Relaxed structures: Fd-3m Bi2Ir2O7(110) on F-43m InAs(110)

1 cell of Bi2Ir2O7(110) on 3 of InAs(110), with [1-10] along [1-1-2]; the film is strained by +2.3% and +2.3% in the plane and −1.8% along its normal. The learned potential PET-MAD placed the film on the substrate, for up to three pairs of terminations. DFT then relaxed up to 6 Å on each side of the interface, with the rest of the substrate held and the rest of the film rigid, and the same atoms of each slab alone.

The interface (33 As, 16 Bi, 33 In, 16 Ir and 56 O atoms), relaxed in r2SCAN+rVV10:
154
Lattice="4.3047 6.0877 0 -8.6093 6.0877 0 0 0 50.4" pbc="T T F"
As -2.147 1.722 6.94
As -6.452 7.81 6.94
As -2.147 7.81 6.94
In 0.003 0.433 7.673
In -4.302 6.521 7.673
In 0.003 6.521 7.673
In -2.143 3.034 9.252
In -6.447 9.122 9.252
In -2.143 9.122 9.252
As -4.296 4.554 9.374
As 0.009 4.554 9.374
As -4.296 10.642 9.374
In 0.003 0.021 11.527
As -2.148 1.553 11.467
In -4.301 6.109 11.527
In 0.003 6.109 11.527
As -6.453 7.641 11.467
As -2.148 7.641 11.467
In -2.152 3.044 13.644
In 2.152 3.044 13.644
As -4.305 4.566 13.644
As 0 4.566 13.644
In -2.152 9.132 13.644
As -4.305 10.653 13.644
In 0 0 15.796
As -2.152 1.522 15.796
In -4.305 6.088 15.796
In 0 6.088 15.796
As -6.457 7.61 15.796
As -2.152 7.61 15.796
In -2.152 3.044 17.948
In 2.152 3.044 17.948
As -4.305 4.566 17.948
As 0 4.566 17.948
In -2.152 9.132 17.948
As -4.305 10.653 17.948
In 0 0 20.101
As -2.152 1.522 20.101
In -4.305 6.088 20.101
In 0 6.088 20.101
As -6.457 7.61 20.101
As -2.152 7.61 20.101
In -2.152 3.044 22.253
In 2.152 3.044 22.253
As -4.305 4.566 22.253
As 0 4.566 22.253
In -2.152 9.132 22.253
As -4.305 10.653 22.253
In -4.372 6.135 24.324
As -2.096 1.553 24.387
In -8.592 6.096 24.417
In 0.064 6.107 24.377
As -2.162 7.547 24.363
As -6.485 7.694 24.51
As -4.381 4.279 26.201
In -2.013 3.184 26.458
In -2.325 9.001 26.538
As 0.057 4.771 26.628
As -4.304 10.68 26.617
In 2.12 3.113 26.743
In -4.247 6.034 28.015
In 0.148 6.813 28.387
As -1.804 1.725 28.562
As -6.311 7.429 28.841
As -2.345 7.558 28.751
In -4.201 11.808 29.008
O -5.51 7.96 30.376
O -3.547 10.22 30.476
O 0.453 2.688 30.639
O 3.254 6.136 30.683
Ir -3.463 8.171 30.837
Bi -5.396 4.684 30.865
Bi 0.279 4.937 30.856
Ir -1.459 2.028 30.956
O -1.671 4.016 31.279
O -3.539 6.167 31.333
O 0.986 7.514 31.323
O -1.616 8.69 31.393
O -6.593 5.787 32.269
O 1.747 4.405 32.361
Bi -6.841 8.174 32.398
Bi -4.54 11.107 32.406
O -0.726 6.071 32.635
O -4.298 8.673 32.611
O -0.639 1.588 32.717
O -4.238 4.014 32.672
Ir -2.523 5.104 32.691
Ir -0.281 8.075 32.693
O -1.579 4.05 34.12
O -3.413 6.149 34.135
O 0.995 7.575 34.139
O -1.59 8.603 34.128
Bi 0.843 5.115 34.411
Bi -5.731 5.196 34.414
Ir -3.551 8.155 34.434
Ir -1.381 2.059 34.463
O 0.549 2.584 34.764
O 3.076 6.158 34.785
O -5.489 7.641 34.767
O -3.683 10.138 34.788
O -2.104 2.564 36.208
O 2.229 4.07 36.194
O -4.588 4.327 36.205
Bi -2.473 5.104 36.215
O -0.361 5.905 36.205
O -7.182 6.16 36.194
O -2.843 7.654 36.208
Ir -6.78 8.161 36.196
Bi -0.324 8.158 36.23
Ir -4.628 11.195 36.2
O 0.555 2.57 37.68
O 3.09 6.149 37.678
O -5.503 7.664 37.68
O -3.74 10.159 37.684
Ir -1.387 2.062 37.99
Bi -5.716 5.146 37.976
Bi 0.771 5.095 37.977
Ir -3.558 8.161 37.993
O -1.563 4.058 38.314
O -3.386 6.162 38.315
O 0.968 7.664 38.304
O -1.615 8.657 38.306
Bi -6.976 8.09 39.661
Bi -4.625 10.992 39.659
O -4.195 4.062 39.77
O 1.786 4.239 39.773
Ir -2.465 5.121 39.756
O -6.87 5.794 39.773
O -0.734 6.182 39.777
Ir -0.314 8.168 39.753
O -0.695 1.696 39.905
O -4.133 8.694 39.901
O -1.64 4.171 41.288
O -3.278 6.099 41.271
O 0.877 7.727 41.272
O -1.487 8.623 41.288
Ir -1.567 2.23 41.743
Bi -5.568 5.07 41.703
Bi 0.663 5.239 41.701
Ir -3.344 8.048 41.737
O -5.077 7.401 42.339
O 0.138 2.906 42.421
O 2.699 6.472 42.354
O -3.275 9.888 42.403
O 2.567 3.871 42.645
O -7.475 6.405 42.641
Ir -6.771 8.191 42.578
Ir -4.601 11.221 42.577
O -2.393 2.762 43.385
Bi -2.461 5.125 43.358
O -2.579 7.458 43.387
Bi -0.322 8.18 43.358
O -4.605 4.451 43.477
O -0.249 5.934 43.47

The strained slab of Fd-3m Bi2Ir2O7(110) alone (16 Bi, 16 Ir and 56 O atoms), relaxed in r2SCAN+rVV10:
88
Lattice="4.3047 6.0877 0 -8.6093 6.0877 0 0 0 25.92" pbc="T T F"
O 3.238 6.309 6.522
O -5.394 7.849 6.523
O 0.416 2.711 6.577
O -3.539 10.072 6.575
Bi -5.698 4.604 6.709
Bi 0.283 4.939 6.708
Ir -1.461 2.043 7.008
Ir -3.544 8.082 7.008
O -1.667 4.031 7.181
O -3.242 6.234 7.179
O 0.999 7.801 7.177
O -1.601 8.55 7.182
O 1.721 4.458 8.227
O -6.634 5.799 8.225
Bi -6.725 8.173 8.165
Bi -4.619 11.249 8.161
O -4.292 4.051 8.543
O -0.708 6.082 8.544
O -0.619 1.55 8.65
Ir -2.521 5.125 8.598
Ir -0.285 8.111 8.598
O -4.288 8.711 8.651
O -1.655 4.048 10.047
O -1.591 8.573 10.043
O -3.43 6.164 10.056
O 1.003 7.596 10.05
Bi 0.863 5.104 10.324
Bi -5.75 5.195 10.327
Ir -1.379 2.058 10.393
Ir -3.555 8.161 10.395
O 3.061 6.151 10.725
O -5.48 7.625 10.727
O 0.517 2.621 10.755
O -3.659 10.137 10.758
O -2.1 2.561 12.137
O 2.233 4.067 12.123
O -4.584 4.324 12.135
Bi -2.468 5.101 12.145
O -0.356 5.902 12.134
O -7.178 6.157 12.123
O -2.838 7.651 12.137
Ir -6.776 8.157 12.126
Ir -4.623 11.192 12.129
Bi -0.319 8.155 12.159
O 0.559 2.567 13.609
O 3.094 6.146 13.608
O -5.498 7.661 13.609
O -3.735 10.156 13.613
Ir -1.383 2.059 13.92
Bi -5.711 5.143 13.906
Bi 0.775 5.091 13.907
Ir -3.554 8.158 13.922
O -1.558 4.055 14.243
O -3.381 6.159 14.244
O 0.973 7.66 14.233
O -1.61 8.654 14.236
Bi -6.971 8.087 15.59
Bi -4.62 10.989 15.588
O -4.19 4.059 15.699
O 1.791 4.236 15.703
Ir -2.46 5.118 15.685
O -6.865 5.791 15.703
O -0.729 6.179 15.707
Ir -0.309 8.165 15.683
O -0.691 1.693 15.834
O -4.128 8.69 15.83
O -1.635 4.168 17.218
O -3.273 6.096 17.2
O 0.882 7.724 17.201
O -1.482 8.62 17.218
Bi -5.564 5.067 17.632
Bi 0.667 5.236 17.63
Ir -1.563 2.227 17.672
Ir -3.339 8.045 17.667
O 2.703 6.469 18.283
O -5.072 7.398 18.268
O -3.27 9.885 18.332
O 0.142 2.903 18.35
Ir -6.766 8.187 18.508
Ir -4.596 11.218 18.507
O 2.572 3.868 18.575
O -7.471 6.402 18.57
O -2.389 2.759 19.314
Bi -2.456 5.122 19.287
O -2.574 7.455 19.317
Bi -0.318 8.176 19.287
O -4.6 4.448 19.406
O -0.245 5.931 19.399

The interface (33 As, 16 Bi, 33 In, 16 Ir and 56 O atoms), relaxed in r2SCAN+rVV10:
154
Lattice="4.3047 6.0877 0 -8.6093 6.0877 0 0 0 50.4" pbc="T T F"
As -2.147 1.722 7.017
As -6.452 7.81 7.017
As -2.147 7.81 7.017
In 0.003 0.433 7.749
In -4.302 6.521 7.749
In 0.003 6.521 7.749
In -2.143 3.034 9.328
In -6.447 9.122 9.328
In -2.143 9.122 9.328
As -4.296 4.554 9.451
As 0.009 4.554 9.451
As -4.296 10.642 9.451
As -2.148 1.553 11.544
As -6.453 7.641 11.544
As -2.148 7.641 11.544
In 0.003 0.021 11.603
In -4.301 6.109 11.603
In 0.003 6.109 11.603
In -2.152 3.044 13.72
In 2.152 3.044 13.72
As -4.305 4.566 13.72
As 0 4.566 13.72
In -2.152 9.132 13.72
As -4.305 10.653 13.72
In 0 0 15.872
As -2.152 1.522 15.872
In -4.305 6.088 15.872
In 0 6.088 15.872
As -6.457 7.61 15.872
As -2.152 7.61 15.872
In -2.152 3.044 18.025
In 2.152 3.044 18.025
As -4.305 4.566 18.025
As 0 4.566 18.025
In -2.152 9.132 18.025
As -4.305 10.653 18.025
In 0 0 20.177
As -2.152 1.522 20.177
In -4.305 6.088 20.177
In 0 6.088 20.177
As -6.457 7.61 20.177
As -2.152 7.61 20.177
In -2.152 3.044 22.329
In 2.152 3.044 22.329
As -4.305 4.566 22.329
As 0 4.566 22.329
In -2.152 9.132 22.329
As -4.305 10.653 22.329
In -0.069 6.13 24.43
As 2.181 7.463 24.374
As -6.451 7.649 24.445
In -4.311 6.138 24.468
In -4.213 12.104 24.522
As -2.177 7.7 24.604
As -0.041 4.364 26.369
In -2.274 2.869 26.472
As -4.237 4.578 26.613
In -6.364 9.203 26.602
In -2.142 9.255 26.816
As -4.312 10.773 26.817
As -6.019 7.095 27.985
In 0.052 0.716 28.498
In -0.673 5.544 28.522
As -2.063 2.091 28.983
In -3.655 5.297 29.135
As -1.573 7.923 29.277
O -5.342 5.235 30.375
O -3.055 7.443 30.366
O -5.657 9.757 30.432
Ir -1.782 4.036 30.545
O 0.092 5.178 30.513
O -8.153 6.524 30.648
Ir 0.457 7.327 30.575
Bi -5.958 7.349 30.733
Bi -3.672 10.283 30.791
O -3.442 3.099 31.068
O 1.907 6.63 31.942
Bi 1.546 4.358 32.038
O -0.713 3.026 32.057
O -2.466 5.171 32.155
O -0.718 7.502 32.198
Bi -4.792 4.296 32.349
Ir -0.47 1.05 32.396
Ir -2.629 7.121 32.411
O -4.6 6.686 32.74
O -2.967 9.128 32.661
O -4.56 11.218 32.676
O -7.216 7.659 32.804
O -3.716 3.366 34.135
Bi -1.54 3.998 34.111
O 0.549 4.904 34.101
O -1.22 1.555 34.153
O -6.365 5.192 34.225
O -1.987 6.707 34.208
Ir -5.907 7.17 34.209
Bi 0.493 7.151 34.204
O -5.462 9.134 34.238
Ir -3.763 10.18 34.2
O -2.861 9.159 35.65
O -4.631 6.65 35.651
O -7.183 7.644 35.651
O -4.641 11.237 35.655
Bi -4.847 4.126 35.949
Bi 1.639 4.074 35.948
Ir -0.518 1.06 35.964
Ir -2.689 7.158 35.962
O -0.691 3.058 36.286
O -2.514 5.162 36.285
O 1.843 6.651 36.277
O -0.74 7.644 36.275
O -3.351 3.06 37.742
Ir -1.601 4.113 37.749
O 0.152 5.15 37.743
Ir 0.552 7.147 37.745
O 0.181 0.569 37.757
O -5.945 4.894 37.754
Bi -5.905 7.15 37.779
O -3.386 7.654 37.757
O -5.868 9.403 37.754
Bi -3.756 10.204 37.764
O -0.654 3.068 39.145
O -2.545 5.151 39.147
O 1.871 6.6 39.133
O -0.768 7.701 39.134
Ir -0.527 1.08 39.509
Bi -4.764 3.985 39.526
Bi 1.559 4.215 39.531
Ir -2.681 7.138 39.509
O -4.611 6.645 39.825
O -7.2 7.664 39.827
O -2.868 9.132 39.875
O -4.637 11.265 39.879
O -1.227 1.622 41.27
O -1.982 6.594 41.27
Ir -5.905 7.155 41.26
O -6.265 5.133 41.377
O -5.54 9.179 41.381
Ir -3.751 10.199 41.355
O -3.869 3.426 41.647
O 0.671 4.791 41.645
Bi -1.603 4.112 41.677
Bi 0.555 7.153 41.791
O -4.605 6.682 42.659
O -7.2 7.622 42.669
O -2.898 9.092 42.725
O -4.582 11.308 42.736
Ir -0.507 1.028 42.917
Ir -2.692 7.191 42.918
Bi 1.689 3.712 43.17
Bi -4.895 4.506 43.166
O -0.514 3.008 43.315
O -2.68 5.219 43.321
O 1.955 6.738 43.369
O -0.851 7.569 43.372

The strained slab of Fd-3m Bi2Ir2O7(110) alone (16 Bi, 16 Ir and 56 O atoms), relaxed in r2SCAN+rVV10:
88
Lattice="4.3047 6.0877 0 -8.6093 6.0877 0 0 0 26.88" pbc="T T F"
O -5.724 5.006 7.024
O -5.848 9.641 7.02
O -8.146 6.394 7.146
Bi -5.919 7.176 7.053
Bi -3.731 10.193 7.082
O -3.732 7.821 7.151
O -3.13 2.951 7.85
Ir -1.567 4.124 7.91
O -0.03 5.324 7.852
Ir 0.554 7.19 7.909
O -0.303 2.775 8.109
O -1.143 7.923 8.108
O -2.805 5.474 8.217
O 2.243 6.48 8.213
Ir -0.312 0.951 8.794
Bi 1.774 4.092 8.782
Bi -4.887 4.252 8.783
Ir -2.861 7.309 8.797
O -7.054 7.62 9.197
O -2.931 9.266 9.194
O -4.693 6.681 9.261
O -4.596 11.185 9.252
O -1.109 1.629 10.614
O -1.952 6.793 10.615
O -3.79 3.255 10.747
O 0.477 4.802 10.747
O -6.336 5.192 10.741
Ir -5.893 7.162 10.733
O -5.46 9.139 10.744
Ir -3.747 10.212 10.73
Bi -1.592 3.912 10.842
Bi 0.367 7.095 10.849
O -4.625 6.659 12.185
O -7.177 7.652 12.186
O -2.856 9.167 12.184
O -4.636 11.245 12.189
Ir -0.512 1.068 12.498
Bi -4.841 4.134 12.483
Bi 1.645 4.082 12.482
Ir -2.683 7.166 12.496
O -0.685 3.066 12.82
O -2.508 5.17 12.819
O 1.849 6.66 12.812
O -0.734 7.653 12.809
O 0.186 0.577 14.291
O -3.345 3.069 14.277
Ir -1.595 4.121 14.283
O -5.939 4.902 14.289
O 0.158 5.159 14.277
Bi -5.899 7.159 14.313
Ir 0.557 7.156 14.279
O -3.38 7.662 14.291
O -5.862 9.412 14.288
Bi -3.75 10.212 14.298
O -0.648 3.077 15.68
O -2.539 5.159 15.682
O 1.877 6.608 15.668
O -0.762 7.709 15.668
Ir -0.521 1.089 16.043
Ir -2.675 7.147 16.043
Bi -4.759 3.994 16.061
Bi 1.565 4.224 16.065
O -4.605 6.653 16.359
O -7.194 7.673 16.362
O -2.862 9.14 16.409
O -4.631 11.273 16.413
O -1.221 1.631 17.805
O -1.976 6.602 17.804
Ir -5.899 7.164 17.794
O -6.259 5.142 17.911
O -5.534 9.187 17.915
Ir -3.745 10.208 17.889
O -3.863 3.435 18.181
Bi -1.597 4.121 18.211
O 0.676 4.8 18.179
Bi 0.561 7.161 18.325
O -4.6 6.69 19.194
O -7.194 7.631 19.203
O -2.892 9.101 19.259
O -4.577 11.316 19.271
Ir -0.501 1.037 19.451
Ir -2.687 7.2 19.452
Bi 1.695 3.721 19.704
Bi -4.889 4.514 19.7
O -0.509 3.017 19.849
O -2.675 5.227 19.856
O 1.961 6.747 19.904
O -0.845 7.577 19.907

The interface (33 As, 16 Bi, 33 In, 16 Ir and 56 O atoms), relaxed in r2SCAN+rVV10:
154
Lattice="4.3047 6.0877 0 -8.6093 6.0877 0 0 0 51.2" pbc="T T F"
As -2.147 1.722 6.565
As -6.452 7.81 6.565
As -2.147 7.81 6.565
In 0.003 0.433 7.298
In -4.302 6.521 7.298
In 0.003 6.521 7.298
In -2.143 3.034 8.877
In -6.447 9.122 8.877
In -2.143 9.122 8.877
As -4.296 4.554 8.999
As 0.009 4.554 8.999
As -4.296 10.642 8.999
As -2.148 1.553 11.092
As -6.453 7.641 11.092
As -2.148 7.641 11.092
In 0.003 0.021 11.151
In -4.301 6.109 11.151
In 0.003 6.109 11.151
In -2.152 3.044 13.268
In 2.152 3.044 13.268
As -4.305 4.566 13.268
As 0 4.566 13.268
In -2.152 9.132 13.268
As -4.305 10.653 13.268
In 0 0 15.421
As -2.152 1.522 15.421
In -4.305 6.088 15.421
In 0 6.088 15.421
As -6.457 7.61 15.421
As -2.152 7.61 15.421
In -2.152 3.044 17.573
In 2.152 3.044 17.573
As -4.305 4.566 17.573
As 0 4.566 17.573
In -2.152 9.132 17.573
As -4.305 10.653 17.573
In 0 0 19.725
As -2.152 1.522 19.725
In -4.305 6.088 19.725
In 0 6.088 19.725
As -6.457 7.61 19.725
As -2.152 7.61 19.725
In -2.152 3.044 21.878
In 2.152 3.044 21.878
As -4.305 4.566 21.878
As 0 4.566 21.878
In -2.152 9.132 21.878
As -4.305 10.653 21.878
In -0.004 0.028 24.004
In -4.303 6.088 24.006
As -2.131 7.572 23.977
As -2.152 1.56 24.072
In 0.034 6.066 24.056
As -6.446 7.631 24.054
In -2.09 9.236 25.979
As -4.238 4.563 26.148
As -4.31 10.617 26.135
As -0.018 4.583 26.245
In -2.107 2.959 26.336
In 2.098 3.026 26.255
In 0.16 0.344 27.894
In -4.629 6.399 27.971
As -2.22 7.531 28.034
In 0.177 6.251 28.316
As -1.973 1.592 28.601
As -6.54 7.988 28.631
O -2.405 8.322 29.634
O -4.224 5.635 29.878
Bi -4.097 3.322 30.142
Ir -2.278 6.264 30.224
O -0.314 6.703 30.449
O -2.141 4.337 30.596
O -5.352 3.944 31.746
O -3.035 2.285 31.942
O -7.954 5.714 31.926
O -3.03 6.773 31.946
O -5.452 8.609 31.883
Ir -1.247 3.36 32.036
O 0.487 4.359 31.99
Ir 0.862 6.31 32.005
Bi -5.519 6.38 31.99
Bi -3.456 9.542 31.994
O -0.271 2.225 33.375
O 2.227 5.824 33.408
O -0.35 6.864 33.428
Bi 1.911 3.297 33.517
O -2.151 4.313 33.458
Ir -0.113 0.219 33.691
Bi -4.51 3.256 33.691
Ir -2.28 6.31 33.696
O -4.271 5.864 33.978
O -6.786 6.812 34.017
O -2.505 8.344 33.97
O -4.23 10.39 34.002
O -0.822 0.73 35.494
O -3.299 2.48 35.48
O 0.931 4.058 35.498
O -5.948 4.343 35.508
O -1.579 5.833 35.502
Ir -5.515 6.333 35.501
O -5.088 8.302 35.527
Ir -3.368 9.355 35.496
Bi -1.186 3.276 35.595
Bi 1.042 6.307 35.558
O -4.219 5.823 36.976
O -6.771 6.808 36.971
O -2.455 8.317 36.972
O -4.242 10.392 36.972
Ir -0.106 0.216 37.282
Bi -4.456 3.269 37.269
Bi 2.059 3.259 37.27
Ir -2.274 6.318 37.285
O -0.297 2.216 37.596
O -2.094 4.32 37.598
O 2.258 5.804 37.606
O -0.333 6.821 37.607
O -2.938 2.217 39.043
Bi -5.428 6.307 39.027
Bi -3.311 9.35 39.023
Ir -1.222 3.273 39.069
O -5.497 4.054 39.123
O 0.526 4.333 39.085
O -8.002 5.79 39.053
Ir 0.956 6.327 39.063
O -2.974 6.795 39.103
O -5.465 8.595 39.12
O -2.136 4.329 40.511
O 2.211 5.81 40.54
O -0.315 6.806 40.539
O -0.323 2.245 40.553
Ir -0.12 0.218 40.837
Bi 1.913 3.331 40.836
Ir -2.226 6.286 40.918
Bi -4.408 3.36 41.081
O -6.814 6.861 41.129
O -4.299 10.401 41.121
O -2.391 8.297 41.238
O -4.198 5.815 41.276
O -5.99 4.391 42.537
Ir -3.379 9.459 42.532
O -0.885 0.745 42.558
Ir -5.669 6.342 42.601
Bi 0.819 6.336 42.631
O -1.435 5.758 42.651
O -5.155 8.387 42.724
O -3.325 2.462 42.82
Bi -1.219 3.191 42.766
O 1.077 3.93 42.885
O -6.913 6.76 44.014
O -4.237 10.475 43.987
Ir -0.173 0.294 44.252
Bi 2.389 3.456 44.469
O -0.445 2.165 44.606
O 2.314 5.691 44.608

The strained slab of Fd-3m Bi2Ir2O7(110) alone (16 Bi, 16 Ir and 56 O atoms), relaxed in r2SCAN+rVV10:
88
Lattice="4.3047 6.0877 0 -8.6093 6.0877 0 0 0 28" pbc="T T F"
O -4.112 5.657 6.624
O -2.678 8.223 6.668
Bi -4.027 3.49 6.827
Ir -2.323 6.379 7.059
O -2.048 4.376 7.323
O -0.466 6.68 7.303
O -5.38 3.874 8.398
O -5.486 8.505 8.538
Bi -3.373 9.217 8.516
O -3.031 2.311 8.655
O -7.95 5.879 8.664
Bi -5.717 6.331 8.695
Ir 0.775 6.338 8.712
O -3.067 6.869 8.745
Ir -1.231 3.367 8.799
O 0.464 4.398 8.756
O -0.239 2.23 10.122
O 2.221 5.886 10.086
Bi 2.041 3.386 10.235
O -2.17 4.307 10.2
O -0.365 6.888 10.192
Ir -0.094 0.241 10.415
Bi -4.492 3.291 10.399
Ir -2.298 6.32 10.469
O -4.265 5.838 10.742
O -2.51 8.345 10.72
O -6.765 6.81 10.753
O -4.313 10.455 10.804
O -0.833 0.705 12.212
O -3.305 2.515 12.182
O 0.964 4.072 12.195
O -5.952 4.354 12.246
O -1.584 5.791 12.24
Ir -5.506 6.33 12.23
O -5.095 8.313 12.234
Ir -3.377 9.382 12.215
Bi -1.167 3.301 12.308
Bi 1.078 6.327 12.262
O -4.216 5.827 13.7
O -6.769 6.813 13.695
O -2.452 8.321 13.697
O -4.239 10.396 13.696
Ir -0.104 0.221 14.007
Bi -4.454 3.274 13.993
Bi 2.062 3.263 13.994
Ir -2.272 6.323 14.009
O -0.295 2.221 14.321
O -2.092 4.325 14.323
O 2.261 5.809 14.33
O -0.331 6.826 14.332
Bi -3.308 9.354 15.748
O -2.936 2.222 15.768
Ir -1.22 3.277 15.793
O -5.495 4.058 15.848
O 0.528 4.337 15.809
O -8 5.795 15.778
Bi -5.426 6.311 15.752
Ir 0.959 6.331 15.788
O -2.971 6.8 15.827
O -5.463 8.599 15.844
O -2.133 4.333 17.235
O -0.32 2.25 17.277
O 2.213 5.815 17.265
O -0.313 6.81 17.263
Ir -0.118 0.223 17.562
Bi 1.916 3.336 17.561
Ir -2.223 6.291 17.643
Bi -4.405 3.365 17.805
O -4.296 10.405 17.846
O -6.812 6.865 17.854
O -4.196 5.82 18
O -2.389 8.301 17.962
O -0.882 0.75 19.282
O -5.988 4.396 19.262
Ir -5.667 6.346 19.326
Ir -3.377 9.464 19.256
O -1.433 5.762 19.376
Bi 0.821 6.34 19.356
O -5.153 8.392 19.448
O -3.322 2.466 19.544
Bi -1.217 3.196 19.49
O 1.08 3.935 19.61
O -6.911 6.764 20.739
O -4.234 10.479 20.712
Ir -0.17 0.299 20.977
Bi 2.392 3.461 21.193
O -0.443 2.169 21.33
O 2.317 5.696 21.333
